Relaxed structures: amorphous SiO2/HfO2 with an oxide layer of 50% Ca and 50% Gd

Each slab has the added oxide between SiO2 below and HfO2 above. Learned potentials melted, quenched and relaxed it. DFT then relaxed only its middle, for up to 12 steps.

A slab (Ca4Gd4Hf24O106Si24), relaxed in r2SCAN:
162
Lattice="10.5 0 0 0 10.5 0 0 0 29" pbc="T T F"
O 10.183 8.895 5.169
O 0.717 1.18 5.392
O 9.416 6.224 5.44
O 10.373 3.712 5.518
O 7.665 4.291 5.789
O 4.187 0.811 5.887
O 5.076 3.48 5.932
Si 9.2 7.764 5.935
Si 0.645 10.102 5.864
O 7.568 8.087 5.988
O 2.205 9.547 6.02
O 2.51 2.918 6.069
Si 9.216 4.729 6.093
Si 0.905 2.618 6.194
O 4.89 8.663 6.342
Si 3.995 2.358 6.461
Si 6.223 4.49 6.537
O 5.842 6.102 6.499
Si 3.746 9.859 6.56
Si 6.169 7.696 6.797
O 10.27 10.38 7.197
O 9.73 7.758 7.47
O 9.373 4.705 7.724
O 0.59 2.769 7.814
O 4.166 2.169 8.081
O 6.368 3.982 8.065
Si 9.988 9.17 8.211
O 3.679 10.112 8.18
O 6.127 0.39 8.362
O 6.428 7.874 8.421
Si 10.389 3.931 8.736
Si 4.596 0.791 8.843
O 0.977 9.071 8.831
O 8.571 9.499 8.888
O 0.982 4.93 9.288
Si 7.292 10.383 9.413
Si 6.118 4.469 9.602
O 9.546 3.191 9.904
O 6.424 6.018 9.932
Si 6.789 7.615 10.016
O 4.573 4.282 10.069
O 7.919 1.101 10.258
Si 1.492 8.561 10.28
O 4.498 1.05 10.404
O 1.886 7.002 10.408
O 6.5 9.296 10.393
O 7.016 3.545 10.599
Si 8.357 2.585 10.819
Si 1.238 5.553 10.759
O 2.803 9.354 10.774
O 0.272 8.946 11.289
O 7.67 7.53 11.407
Si 3.892 4.323 11.533
O 2.317 4.544 11.451
O 10.437 5.66 11.644
Si 4.551 1.318 11.984
O 4.296 2.908 12.289
Si 3.278 9.378 12.334
O 8.609 2.598 12.394
O 4.496 5.496 12.456
O 4.696 8.735 12.516
O 5.946 0.896 12.643
O 3.329 0.509 12.695
Gd 6.712 9.241 12.836
Gd 8.811 6.196 12.882
Si 0.533 9.324 12.857
O 0.433 0.354 13.218
O 2.058 8.768 13.237
Ca 6.601 2.979 13.385
O 9.976 8.301 13.595
O 6.792 5.269 13.666
Si 5.208 5.669 13.903
Ca 9.503 1.572 14.473
O 7.739 7.613 14.511
O 8.233 10.106 14.475
O 4.979 7.082 14.593
Ca 2.103 1.183 14.725
Si 8.906 8.689 14.816
O 9.554 5.502 14.901
O 4.71 4.511 14.96
O 7.546 2.635 15.312
O 0.735 3.062 15.31
O 3.753 10.026 15.496
Ca 7.43 5.674 15.878
O 0.602 0.091 15.982
Hf 0.242 4.689 16.133
Gd 3.764 7.872 16.184
O 9.71 8.353 16.19
O 3.832 2.319 16.279
O 2.341 5.624 16.662
Hf 4.088 4.202 16.845
Si 0.327 9.353 16.912
Hf 4.365 0.549 16.981
Hf 7.626 2.383 17.191
O 9.048 3.989 17.257
O 5.292 6.06 17.253
O 1.78 8.626 17.331
O 9.099 1.174 17.454
O 4.979 9.072 17.673
O 6.255 0.853 17.832
O 5.947 3.605 17.783
O 10.422 5.888 18.031
O 2.82 0.579 18.268
O 10.059 9.472 18.379
O 2.73 3.912 18.491
Hf 1.866 5.983 18.729
O 3.52 7.281 18.924
Hf 5.424 6.707 19.065
O 7.035 7.947 19.06
Hf 9.59 4.166 19.232
Hf 6.226 9.797 19.165
Hf 9.687 0.815 19.271
O 0.377 2.506 19.251
Hf 2.492 9.155 19.288
O 8.038 2.679 19.43
Hf 2.444 2.119 19.521
Gd 9.422 7.544 19.515
O 1.137 7.706 19.706
O 4.432 2.208 19.753
Hf 6.027 3.242 19.771
O 4.927 4.999 19.942
O 8.121 5.357 19.934
O 1.13 0.102 20.028
O 4.418 9.826 20.046
O 8.007 10.368 19.995
O 0.831 4.955 20.079
O 2.71 1.338 21.599
O 6.209 1.335 21.599
O 9.716 1.34 21.601
O 2.708 6.588 21.597
O 6.213 6.584 21.595
O 9.72 6.59 21.598
O 2.706 4.06 21.796
O 6.209 4.058 21.792
O 9.71 4.061 21.792
O 2.711 9.311 21.798
O 6.21 9.308 21.793
O 9.712 9.31 21.797
Hf 0.959 5.177 22.081
Hf 4.457 5.172 22.077
Hf 7.958 5.173 22.08
Hf 0.961 10.426 22.085
Hf 4.459 10.424 22.084
Hf 7.959 10.422 22.084
Hf 2.706 2.587 23.184
Hf 6.207 2.586 23.184
Hf 9.709 2.589 23.184
Hf 2.71 7.836 23.184
Hf 6.21 7.834 23.182
Hf 9.713 7.838 23.186
O 0.96 1.296 23.557
O 4.458 1.291 23.557
O 7.955 1.291 23.555
O 0.956 3.738 23.611
O 4.458 3.732 23.605
O 7.958 3.733 23.607
O 0.96 6.544 23.558
O 4.461 6.539 23.551
O 7.96 6.541 23.551
O 0.962 8.986 23.614
O 4.462 8.981 23.609
O 7.958 8.982 23.61

A slab (Ca4Gd4Hf24O106Si24), relaxed in r2SCAN:
162
Lattice="10.5 0 0 0 10.5 0 0 0 29" pbc="T T F"
O 1.71 0.561 5.287
O 2.025 3.406 5.414
O 8.828 3.955 5.725
O 2.77 6.049 5.677
O 9.518 6.581 5.667
O 4.935 7.755 5.79
O 2.35 8.626 5.795
O 10.242 9.147 5.761
Si 1.447 2 6.008
O 10.325 1.927 6.13
Si 1.227 9.735 6.13
O 7.623 1.511 6.235
Si 3.375 7.465 6.245
O 7.717 8.217 6.341
Si 2.111 4.739 6.391
Si 9.323 7.994 6.449
Si 8.882 2.516 6.502
Si 9.522 5.212 6.509
Si 6.15 8.318 6.761
O 0.576 4.932 6.889
O 5.924 9.937 6.854
Si 6.875 0.625 7.402
O 2.175 1.933 7.465
O 3.033 4.495 7.686
O 1.116 10.161 7.72
O 8.635 5.38 7.877
O 3.365 7.484 7.87
O 9.944 7.774 7.955
O 8.842 2.826 8.1
O 5.944 7.46 8.141
O 8.086 10.448 8.247
O 5.98 1.523 8.394
Si 1.67 0.915 8.617
Si 8.258 4.146 8.852
Si 4.543 7.228 8.96
O 6.67 3.954 9.075
O 0.208 1.324 9.21
Si 9.271 0.468 9.342
Si 3.334 4.492 9.278
Si 5.729 2.69 9.432
O 4.198 3.116 9.502
Si 10.353 8.126 9.521
O 4.362 5.753 9.58
O 1.474 8.307 9.649
O 2.729 0.268 9.686
O 9.715 9.564 9.97
O 4.087 8.401 10.072
O 2.082 4.374 10.236
O 8.964 4.098 10.317
O 8.574 1.496 10.392
Si 2.635 9.158 10.37
O 9.896 7.117 10.68
O 5.939 1.905 10.834
Si 9.161 2.778 11.258
Ca 3.816 1.279 11.821
O 0.07 2.578 11.947
O 2.302 9.553 11.896
O 7.505 10.44 12.025
Si 6.856 1.417 12.079
Gd 1.668 4.129 12.315
O 7.893 2.7 12.38
O 3.916 3.53 12.45
O 1.492 6.256 12.543
Hf 10.18 6.988 12.664
O 6.602 8.053 12.829
O 9.317 5.338 13.048
O 9.178 8.854 13.082
O 5.718 1.232 13.194
Si 7.619 9.301 13.191
O 5.522 5.542 13.379
Gd 0.642 10.355 13.491
O 2.521 1.209 13.606
Si 4.605 4.156 13.763
Si 6.02 7.038 13.981
Gd 7.697 4.382 14.174
Ca 2.677 6.853 14.343
O 0.589 8.013 14.493
O 5.625 3.288 14.676
O 3.343 4.635 14.656
O 7.23 9.91 14.674
O 0.095 1.565 14.814
O 4.812 7.734 14.784
O 7.316 6.623 14.864
Si 2.897 0.83 15.126
Hf 6.263 1.204 15.222
O 7.94 2.221 15.185
O 4.382 0.116 15.275
O 1.145 5.284 15.361
O 1.831 10.123 15.475
O 9.112 4.404 15.824
O 2.909 2.106 16.088
Hf 9.617 2.326 16.213
Hf 2.463 3.982 16.404
Si 10.402 5.175 16.365
Hf 0.913 8.524 16.412
O 2.728 7.735 16.502
Hf 4.294 8.948 16.521
Gd 7.879 7.848 16.684
O 9.665 9.493 16.834
O 10.145 6.591 17.128
O 6.335 1.178 17.22
O 0.491 3.906 17.271
O 5.975 8.639 17.436
O 3.507 5.173 17.472
O 7.109 6.027 17.624
O 3.368 10.198 17.768
O 10.034 1.41 17.904
O 0.817 8.509 18.593
O 2.615 2.908 18.658
O 7.994 3.216 18.786
Hf 9.955 10.116 18.784
O 8.77 8.308 19.031
Hf 3.153 1.022 19.137
Hf 6.656 1.742 19.069
O 5.333 3.348 19.145
Hf 6.886 4.902 19.099
Hf 3.509 4.603 19.298
Hf 10.29 6.938 19.292
Ca 10.307 3.199 19.444
Ca 6.564 8.67 19.612
O 8.247 0.403 19.718
O 1.442 5.562 19.728
O 1.359 0.461 19.761
O 5.067 0.517 19.797
O 8.714 5.636 19.808
O 5.093 5.778 19.82
O 3.259 1.885 21.402
O 6.759 1.892 21.407
O 10.253 1.888 21.396
O 3.268 7.133 21.397
O 6.774 7.14 21.401
O 10.258 7.134 21.392
O 3.264 4.606 21.598
O 6.763 4.612 21.604
O 10.263 4.606 21.594
O 3.266 9.857 21.589
O 6.764 9.861 21.597
O 10.261 9.861 21.586
Hf 1.512 0.473 21.875
Hf 5.014 0.476 21.888
Hf 8.512 0.48 21.881
Hf 1.513 5.719 21.879
Hf 5.014 5.724 21.886
Hf 8.516 5.727 21.883
Hf 3.26 3.135 22.99
Hf 6.761 3.142 22.994
Hf 10.259 3.136 22.986
Hf 3.265 8.387 22.98
Hf 6.769 8.389 22.986
Hf 10.264 8.388 22.976
O 1.513 7.091 23.345
O 1.504 1.839 23.351
O 5.007 1.842 23.363
O 8.512 1.846 23.359
O 1.511 4.282 23.413
O 5.008 4.285 23.418
O 8.513 4.29 23.415
O 5.019 7.092 23.356
O 8.524 7.096 23.358
O 1.515 9.533 23.401
O 5.014 9.533 23.41
O 8.517 9.539 23.408

A slab (Ca4Gd4Hf24O106Si24), relaxed in r2SCAN:
162
Lattice="10.5 0 0 0 10.5 0 0 0 29" pbc="T T F"
O 8.546 9.016 5.12
O 9.991 1.163 5.317
O 8.214 6.169 5.349
O 1.482 3.083 5.745
O 9.409 3.753 5.762
O 6.736 4.058 5.945
Si 7.879 7.685 5.883
Si 9.007 10.452 5.871
O 2.165 5.665 6.029
O 6.249 7.796 6.038
O 7.59 0.715 6.088
Si 10.462 2.546 6.106
Si 8.198 4.75 6.192
O 3.49 7.952 6.332
O 4.088 3.887 6.366
Si 2.477 4.132 6.513
O 5.176 10.099 6.554
Si 4.969 8.501 6.776
Si 2.273 7.023 6.927
Si 5.566 3.624 6.994
O 0.841 7.789 6.976
Si 6.334 0.602 7.106
O 9.816 9.944 7.196
O 5.664 2.043 7.306
O 8.616 7.689 7.321
O 10.492 2.224 7.688
Si 10.016 8.405 7.697
O 8.33 4.993 7.809
O 2.137 4.033 8.098
O 5.89 4.426 8.393
O 4.992 8.235 8.365
O 6.987 0.029 8.471
O 2.608 6.528 8.452
Si 7.31 4.896 9.073
Si 0.101 1.858 9.246
Si 2.032 5.225 9.236
O 3.056 9.732 9.181
O 10.228 8.253 9.277
O 0.922 0.509 9.606
O 9.111 1.66 9.749
O 7.197 6.364 9.731
Si 4.295 8.802 9.689
O 0.633 5.822 9.876
Si 6.804 10.29 10.08
Si 2.415 0.312 10.189
O 3.119 1.796 10.217
O 0.798 3.013 10.167
O 7.641 3.77 10.164
O 5.281 9.869 10.419
O 2.827 4.546 10.499
Si 0.062 7.232 10.469
O 7.67 8.947 10.458
Si 8.152 2.371 10.836
O 3.827 7.752 10.805
O 7.035 1.157 10.938
Si 2.277 3.041 10.869
Si 7.646 7.383 10.893
O 9.18 6.97 11.341
O 0.972 7.939 11.577
O 2.557 10.255 11.736
O 8.841 2.773 12.207
O 6.716 7.089 12.181
Hf 2.782 8.246 12.414
O 2.238 2.829 12.462
O 6.694 9.402 13.237
Si 6.167 7.876 13.48
O 2.083 6.777 13.564
O 4.544 7.82 13.634
Gd 2.986 0.998 13.671
Ca 10.293 7.501 13.787
Ca 1.945 4.579 13.888
O 6.365 4.221 13.971
Gd 8.375 3.516 14.123
Si 6.568 0.11 14.319
O 7.775 1.195 14.273
O 2.385 9.265 14.307
O 5.012 0.526 14.43
O 10.185 5.068 14.706
O 6.918 7.267 14.81
O 3.49 2.949 14.942
O 9.88 9.696 15.007
Hf 5.114 4.256 15.39
O 3.492 5.537 15.396
Hf 3.07 7.467 15.363
O 1.686 1.067 15.512
O 0.825 7.456 15.835
O 6.987 9.937 15.791
Hf 8.711 0.407 16.079
Hf 1.064 9.699 16.132
O 8.542 2.592 16.296
O 5.794 2.655 16.442
Si 6.341 7.06 16.353
O 4.888 7.808 16.381
Hf 2.653 2.478 16.635
O 6.12 5.483 16.582
Hf 0.248 5.605 16.635
Ca 4.896 10.072 16.775
O 1.203 3.792 16.923
O 2.663 8.743 17.035
Si 7.188 2.615 17.231
O 10.283 0.091 17.448
O 7.294 7.667 17.535
O 3.295 0.944 17.701
O 7.398 1.059 17.811
O 9.355 5.276 17.91
O 3.575 3.76 18.086
O 1.609 6.098 18.094
O 7.139 3.706 18.422
Hf 1.87 4.303 19.039
Gd 3.155 7.586 19.079
O 5.29 9.951 19.067
O 5.247 6.721 19.312
O 0.125 3.359 19.408
Hf 8.827 4.17 19.49
Hf 6.977 7.554 19.47
Hf 3.717 0.717 19.633
Gd 5.097 4.341 19.632
Hf 6.827 0.68 19.698
Ca 0.113 1.095 19.808
O 5.345 2.011 19.845
O 2.47 2.285 20.107
O 7.826 5.861 20.139
O 7.704 9.372 20.13
O 2.633 9.544 20.091
O 8.203 2.209 20.177
O 2.907 5.579 20.171
O 4.084 0.602 21.761
O 9.336 0.604 21.77
O 4.083 4.106 21.763
O 9.333 4.107 21.77
O 4.085 7.605 21.762
O 9.336 7.603 21.769
O 1.557 0.609 21.961
O 6.809 0.611 21.961
O 1.555 4.109 21.958
O 6.808 4.11 21.961
O 1.558 7.608 21.96
O 6.809 7.61 21.963
Hf 2.671 2.36 22.246
Hf 2.672 5.859 22.246
Hf 2.673 9.359 22.247
Hf 7.923 2.36 22.253
Hf 7.923 5.86 22.255
Hf 7.924 9.36 22.254
Hf 5.336 0.608 23.347
Hf 5.336 4.109 23.347
Hf 5.336 7.609 23.348
Hf 0.088 0.608 23.353
Hf 0.088 4.108 23.352
Hf 0.088 7.608 23.352
O 4.041 2.357 23.717
O 9.293 2.36 23.726
O 4.043 5.86 23.718
O 9.293 5.86 23.728
O 4.043 9.357 23.719
O 9.294 9.356 23.727
O 1.234 2.36 23.774
O 6.482 2.359 23.774
O 1.236 5.858 23.773
O 6.483 5.859 23.775
O 1.235 9.36 23.773
O 6.483 9.361 23.774

A slab (Ca4Gd4Hf24O106Si24), relaxed in r2SCAN:
162
Lattice="10.5 0 0 0 10.5 0 0 0 29" pbc="T T F"
O 1.194 2.421 5.407
O 9.444 0.815 5.766
O 3.773 2.955 5.832
O 1.853 4.984 5.79
O 1.628 7.661 5.885
O 5.391 8.342 6.041
Si 2.246 3.444 6.125
O 3.962 6.274 6.111
O 7.312 9.922 6.066
O 5.031 0.62 6.181
Si 0.433 1.247 6.229
O 1.341 10.381 6.186
O 9.752 8.802 6.355
Si 2.404 6.354 6.48
O 6.418 5.698 6.612
Si 0.856 8.887 6.623
Si 8.786 10.09 6.618
Si 4.861 2.137 6.739
Si 5.823 9.786 6.654
O 6.269 3.005 6.751
Si 5.295 6.881 6.755
Si 6.443 4.4 7.604
O 0.125 1.775 7.732
O 2.088 3.343 7.724
O 2.34 6.485 8.109
O 1.108 8.76 8.221
O 8.699 10.322 8.234
O 4.353 1.982 8.29
O 5.719 9.681 8.283
O 5.27 7.155 8.356
O 5.158 4.375 8.6
O 7.704 4.504 8.635
Si 0.986 2.712 8.712
Si 1.553 7.498 9.122
Si 5.941 8.342 9.212
Si 4.603 3.094 9.444
O 0.121 3.906 9.359
O 7.575 8.508 9.745
Si 8.464 9.981 9.785
O 2.799 8.11 9.863
O 1.24 1.665 9.962
O 0.598 6.575 10.017
O 5.749 2.434 10.315
Si 7.897 4.55 10.254
O 3.397 3.484 10.485
Si 0.265 5.052 10.483
O 9.989 10.009 10.465
O 7.548 0.512 10.621
O 5.037 8.584 10.551
O 8.17 3.035 10.767
Si 0.843 0.407 10.933
O 9.228 5.318 10.886
O 6.769 5.471 10.904
Si 7.027 1.946 11.18
Si 3.43 8.881 11.152
O 2.205 10.079 11.181
O 1.241 4.472 11.651
Si 2.787 4.013 11.917
Ca 8.078 7.106 11.931
O 2.692 7.78 12.236
O 3.597 5.38 12.26
O 0.49 0.943 12.446
O 4.214 9.632 12.546
O 6.534 2.228 12.665
Ca 5.862 4.537 12.667
O 6.987 8.944 12.744
O 3.117 3.111 13.231
Si 3.5 6.732 13.158
O 5.111 7.173 13.191
Si 5.462 8.831 13.221
O 8.604 0.884 13.678
Si 10.186 0.921 13.859
O 7.702 4.657 13.874
O 9.137 7.419 13.888
Ca 2.128 9.243 13.983
O 2.921 6.979 14.629
Gd 8.119 9.233 14.63
Gd 7.29 2.446 14.741
Si 3.923 3.286 14.732
O 4.809 4.635 14.675
O 0.04 10.027 14.739
O 5.462 9.182 14.807
O 0.194 1.984 14.969
O 4.944 2.04 14.992
Gd 8.753 5.78 15.271
O 2.613 0.212 15.673
Ca 4.961 6.677 15.771
O 2.854 3.413 15.945
O 7.338 7.42 16.02
O 7.386 0.479 16.108
Gd 4.737 0.162 16.263
Hf 0.883 0.708 16.398
O 8.175 3.779 16.408
O 3.866 8.566 17.343
O 1.107 9.075 17.527
O 1.06 2.391 17.634
O 1.085 5.72 17.63
O 3.596 5.81 17.595
O 6.071 2.155 17.736
Hf 2.276 4.063 17.687
O 9.796 0.477 17.795
O 6.186 9.326 17.785
O 6.312 5.642 17.859
Hf 7.635 0.357 18.048
O 9.035 6.531 18.046
Hf 2.359 7.466 17.991
Hf 7.355 7.521 17.999
Hf 7.425 3.749 18.177
O 3.883 0.471 18.669
O 8.504 9.074 18.784
O 8.279 1.997 18.986
O 3.725 3.717 19.017
Hf 10.443 9.394 19.116
Hf 10.259 2.279 19.22
O 9.109 4.148 19.198
Hf 4.829 5.651 19.245
Hf 10.344 5.684 19.243
Hf 4.759 9.176 19.207
Hf 4.883 2.053 19.317
O 3.548 7.459 19.605
O 1.05 3.988 19.689
O 6.116 7.447 19.694
O 0.834 7.535 19.663
O 6.204 0.421 19.796
O 0.795 0.56 19.828
O 6.098 3.978 19.807
O 4.969 2.241 21.387
O 10.22 2.242 21.386
O 4.968 5.744 21.386
O 10.218 5.744 21.384
O 4.968 9.242 21.385
O 10.219 9.244 21.384
O 2.247 2.235 21.582
O 7.497 2.236 21.583
O 2.247 5.734 21.581
O 7.497 5.734 21.584
O 2.247 9.235 21.581
O 7.497 9.235 21.581
Hf 1.133 0.485 21.87
Hf 6.384 0.485 21.869
Hf 1.134 3.985 21.87
Hf 6.384 3.987 21.871
Hf 1.135 7.485 21.868
Hf 6.384 7.485 21.87
Hf 3.72 2.234 22.972
Hf 8.971 2.236 22.971
Hf 3.719 5.734 22.971
Hf 8.97 5.735 22.97
Hf 3.72 9.234 22.97
Hf 8.97 9.235 22.97
O 5.016 0.487 23.342
O 10.266 0.49 23.343
O 5.015 3.989 23.343
O 10.266 3.99 23.34
O 5.015 7.49 23.343
O 10.266 7.49 23.341
O 2.575 0.484 23.396
O 7.825 0.485 23.394
O 2.574 3.984 23.396
O 7.825 3.985 23.398
O 2.575 7.484 23.394
O 7.825 7.485 23.395

A slab (Ca4Gd4Hf24O106Si24), relaxed in r2SCAN:
162
Lattice="10.5 0 0 0 10.5 0 0 0 29" pbc="T T F"
O 4.05 3.231 5.271
O 6.595 4.036 5.343
O 1.349 4.02 5.523
O 7.47 6.649 5.534
O 6.12 1.372 5.681
O 5.039 7.69 5.689
O 3.249 5.728 5.754
Si 5.555 2.891 5.856
O 9.084 4.483 5.942
O 6.96 9.418 5.891
Si 2.902 4.169 6.003
Si 7.578 5.099 6.108
Si 6.583 7.89 6.17
O 8.576 0.774 6.362
Si 0.034 3.964 6.508
Si 3.808 7.034 6.518
Si 7.029 0.372 6.617
O 2.605 8.134 6.628
O 0.008 2.388 6.896
O 0.534 10.145 6.86
Si 9.966 0.881 7.172
O 5.448 2.96 7.462
Si 1.488 8.949 7.513
O 2.979 3.756 7.595
O 6.995 5.216 7.643
O 0.316 5.029 7.699
O 6.71 7.757 7.795
O 4.504 6.445 7.892
O 0.514 7.755 8.069
O 6.599 0.377 8.241
Si 4.164 3.02 8.419
Si 6.077 6.374 8.361
O 2.411 9.719 8.599
O 9.461 0.794 8.702
Si 0.559 6.25 8.71
O 3.743 1.508 8.827
Si 3.48 0.03 9.493
O 1.871 5.847 9.561
O 4.409 3.963 9.711
O 4.916 9.751 9.703
Si 6.326 0.097 9.788
O 6.002 6.113 9.94
O 9.937 6.53 9.906
Si 9.301 0.131 10.186
O 10.163 9.26 10.42
O 7.761 10.059 10.367
Si 4.883 5.175 10.668
O 5.982 1.357 10.754
O 2.786 0.092 10.943
Si 10.215 7.746 11.009
O 9.743 1.316 11.208
Si 2.069 6.07 11.176
O 3.685 6.08 11.287
O 1.309 7.511 11.495
O 5.585 4.499 11.911
O 1.434 4.98 12.198
O 9.3 7.444 12.291
Si 5.772 1.222 12.388
Si 2.866 0.586 12.469
O 4.144 1.635 12.602
O 1.539 1.561 12.668
Si 10.339 1.477 12.759
O 6.16 10.327 12.996
O 6.625 2.438 13.065
Gd 9.912 5.331 13.197
Si 6.045 3.919 13.314
O 9.937 0.079 13.448
O 9.976 2.937 13.428
Ca 7.984 9.204 13.633
O 2.963 9.998 13.617
Ca 2.689 3.309 13.701
O 7.319 4.874 13.734
Ca 1.088 8.863 14.105
O 4.818 3.893 14.357
O 0.396 6.661 14.576
O 7.855 7.256 14.903
Si 7.409 5.727 15.149
O 3.203 2.024 15.595
O 8.925 5.186 15.64
O 9.616 9.116 15.71
Ca 8.848 2.887 15.763
Gd 3.974 10.232 15.818
O 10.397 1.313 16.075
O 6.704 2.197 16.125
O 6.248 5.332 16.136
Hf 9.717 7.087 16.099
O 2.185 8.859 16.11
O 5.965 9.3 16.224
Hf 4.903 3.025 16.325
Si 9.833 10.441 16.644
O 8.468 0.119 17.613
O 4.802 1.361 17.555
Gd 1.782 1.886 17.655
O 0.503 3.77 17.747
O 0.484 6.889 17.664
O 3.203 3.824 17.765
O 8.442 7.247 17.777
Hf 6.976 8.871 17.787
O 0.364 10.076 17.836
O 8.313 3.335 18.044
O 3 6.894 18.049
O 2.976 10.382 17.969
O 5.764 3.576 18.086
Hf 1.933 8.67 18.114
Hf 6.845 1.767 18.324
Hf 1.74 5.262 18.34
Gd 6.965 5.402 18.323
O 5.831 7.45 18.511
O 6.18 10.236 18.934
O 0.253 1.723 19.402
Hf 9.713 3.491 19.444
Hf 4.317 0.313 19.478
Hf 4.367 3.546 19.57
Hf 4.29 6.913 19.594
Hf 9.683 7.088 19.552
Hf 9.674 10.494 19.592
O 0.492 8.627 19.73
O 0.337 5.322 19.752
O 3.007 1.889 19.889
O 5.58 1.946 19.947
O 5.43 5.275 19.876
O 3.363 8.806 19.895
O 8.385 8.81 19.91
O 8.284 1.612 19.956
O 2.943 5.223 20.004
O 8.389 5.358 19.988
O 4.206 0.048 21.638
O 9.455 0.049 21.631
O 4.203 3.544 21.639
O 9.453 3.546 21.633
O 4.201 7.043 21.632
O 9.45 7.044 21.627
O 1.676 0.048 21.832
O 6.923 0.044 21.828
O 1.673 3.545 21.832
O 6.922 3.543 21.831
O 1.67 7.045 21.821
O 6.921 7.044 21.821
Hf 2.79 1.797 22.122
Hf 8.039 1.794 22.116
Hf 2.787 5.297 22.116
Hf 8.037 5.295 22.11
Hf 2.787 8.794 22.114
Hf 8.037 8.794 22.108
Hf 0.201 0.044 23.219
Hf 5.452 0.042 23.223
Hf 0.198 3.545 23.221
Hf 5.451 3.543 23.224
Hf 0.198 7.045 23.213
Hf 5.45 7.042 23.216
O 1.344 1.796 23.646
O 4.153 1.798 23.602
O 6.596 1.791 23.642
O 9.401 1.797 23.593
O 1.343 5.298 23.64
O 4.151 5.298 23.593
O 6.595 5.295 23.638
O 9.4 5.3 23.589
O 1.345 8.792 23.638
O 4.153 8.793 23.588
O 6.596 8.79 23.638
O 9.402 8.796 23.584

A slab (Ca4Gd4Hf24O106Si24), relaxed in r2SCAN:
162
Lattice="10.5 0 0 0 10.5 0 0 0 29" pbc="T T F"
O 5.556 5.339 5.326
O 2.915 6.08 5.352
O 4.749 7.971 5.446
O 3.831 10.454 5.365
O 6.627 9.704 5.469
O 1.243 9.675 5.6
Si 4.431 6.442 5.831
O 7.293 3.114 5.878
O 9.223 9.119 5.868
Si 5.069 9.499 5.905
O 1.045 4.351 5.986
O 0.517 7.113 5.985
Si 2.395 0.167 6.163
O 1.891 1.73 6.218
Si 1.555 5.878 6.242
O 9.864 2.401 6.289
Si 6.113 4.17 6.324
Si 0.204 8.68 6.376
Si 7.862 9.688 6.546
Si 0.844 2.901 6.723
O 4.822 3.277 6.796
Si 8.362 2.306 6.855
O 8.015 0.734 7.034
O 4.457 6.346 7.445
O 5.171 9.845 7.504
O 2.683 10.059 7.65
O 6.718 4.893 7.663
O 1.917 5.953 7.823
O 7.599 8.615 7.761
O 0.293 8.938 7.983
O 8.348 3.036 8.326
O 0.941 3.118 8.336
Si 4.509 2.993 8.376
Si 3.371 5.82 8.508
Si 4.021 10.445 8.485
O 3.85 1.557 8.575
Si 7.117 3.914 8.906
O 3.652 4.265 8.925
O 5.87 2.932 9.237
Si 7.849 8.412 9.39
Si 0.286 8.732 9.599
O 9.369 7.944 9.731
O 3.701 6.673 9.838
O 3.903 9.518 9.827
Si 0.495 3.392 9.85
O 1.655 7.943 9.875
O 6.908 7.247 9.985
O 7.51 4.692 10.208
O 10.291 4.822 10.184
O 9.938 2.224 10.297
O 7.582 9.773 10.304
Si 3.155 8.147 10.456
O 1.81 3.248 10.793
O 0.33 9.857 10.776
Si 7.107 6.026 11.067
Ca 3.87 5.03 11.55
Si 9.812 5.209 11.725
Si 9.433 2.215 11.825
O 8.525 6.216 11.893
Si 7.706 10.194 11.876
O 8.048 1.358 12.032
O 5.845 5.79 11.952
O 3.295 8.055 12.015
Hf 2.399 2.067 12.284
O 9.33 3.737 12.379
O 4.168 2.849 12.502
O 0.554 5.865 12.46
O 2.358 0.137 12.72
O 0.09 1.476 12.712
O 8.923 9.472 12.709
Hf 0.46 9.946 12.799
O 6.392 10.055 12.803
Ca 4.202 9.368 13.552
O 3.373 5.509 13.671
O 2.063 2.987 13.923
O 5.402 7.484 14.33
Ca 7.613 8.058 14.342
O 1.05 8.518 14.319
Gd 6.957 1.226 14.429
Gd 1.361 6.249 14.363
Hf 4.003 3.307 14.597
Si 4.53 6.188 14.66
O 0.2 0.207 15.046
O 4.931 1.601 14.977
Ca 0.303 2.566 15.135
O 5.267 4.793 15.064
O 10.466 4.802 15.234
O 9.229 7.071 15.633
Si 1.176 9.532 15.639
O 7.502 9.996 15.562
O 8.523 2.124 15.792
O 3.416 6.769 15.813
O 2.731 9.887 15.816
Si 9.364 5.584 16.163
O 2.957 3.485 16.319
O 8.011 4.709 16.404
Gd 9.056 0.159 16.837
O 0.449 9.175 17.104
O 10.431 2.107 17.494
Gd 3.858 0.072 17.575
Hf 8.692 3.239 17.576
O 5.235 8.708 17.574
O 10.016 5.179 17.682
Hf 3.849 7.128 17.71
O 5.071 5.453 17.805
O 4.741 2.127 17.898
Hf 3.651 3.908 18.066
O 7.732 1.403 18.252
O 2.491 5.757 18.334
O 2.75 8.535 18.548
O 2.116 0.456 18.862
O 7.373 3.799 19.021
O 7.434 7.178 19.065
Hf 0.965 9.049 19.139
O 2.073 3.458 19.195
Hf 0.765 5.284 19.221
Hf 0.815 1.883 19.266
Hf 6.152 2.039 19.267
Hf 6.387 5.489 19.293
Hf 6.183 8.668 19.291
O 5.345 0.12 19.643
O 10.175 0.104 19.698
O 0.155 7.214 19.659
O 10.083 3.614 19.766
O 4.97 3.776 19.813
O 4.926 7.189 19.754
O 0.919 1.919 21.377
O 6.169 1.919 21.375
O 0.92 5.42 21.379
O 6.17 5.421 21.377
O 0.923 8.914 21.382
O 6.171 8.917 21.378
O 3.642 1.927 21.571
O 8.892 1.918 21.569
O 3.641 5.43 21.573
O 8.893 5.422 21.573
O 3.642 8.925 21.573
O 8.894 8.919 21.573
Hf 4.758 0.175 21.859
Hf 10.008 0.17 21.86
Hf 4.757 3.678 21.859
Hf 10.007 3.671 21.86
Hf 4.76 7.176 21.861
Hf 10.011 7.171 21.865
Hf 2.172 1.925 22.961
Hf 7.42 1.919 22.96
Hf 2.172 5.426 22.965
Hf 7.423 5.42 22.962
Hf 2.175 8.923 22.966
Hf 7.423 8.919 22.962
O 0.876 0.175 23.335
O 6.125 0.173 23.334
O 0.876 3.676 23.335
O 6.126 3.674 23.333
O 0.881 7.17 23.34
O 6.13 7.171 23.335
O 3.318 0.177 23.384
O 8.567 0.169 23.384
O 3.318 3.677 23.385
O 8.567 3.668 23.383
O 3.324 7.178 23.392
O 8.572 7.171 23.39
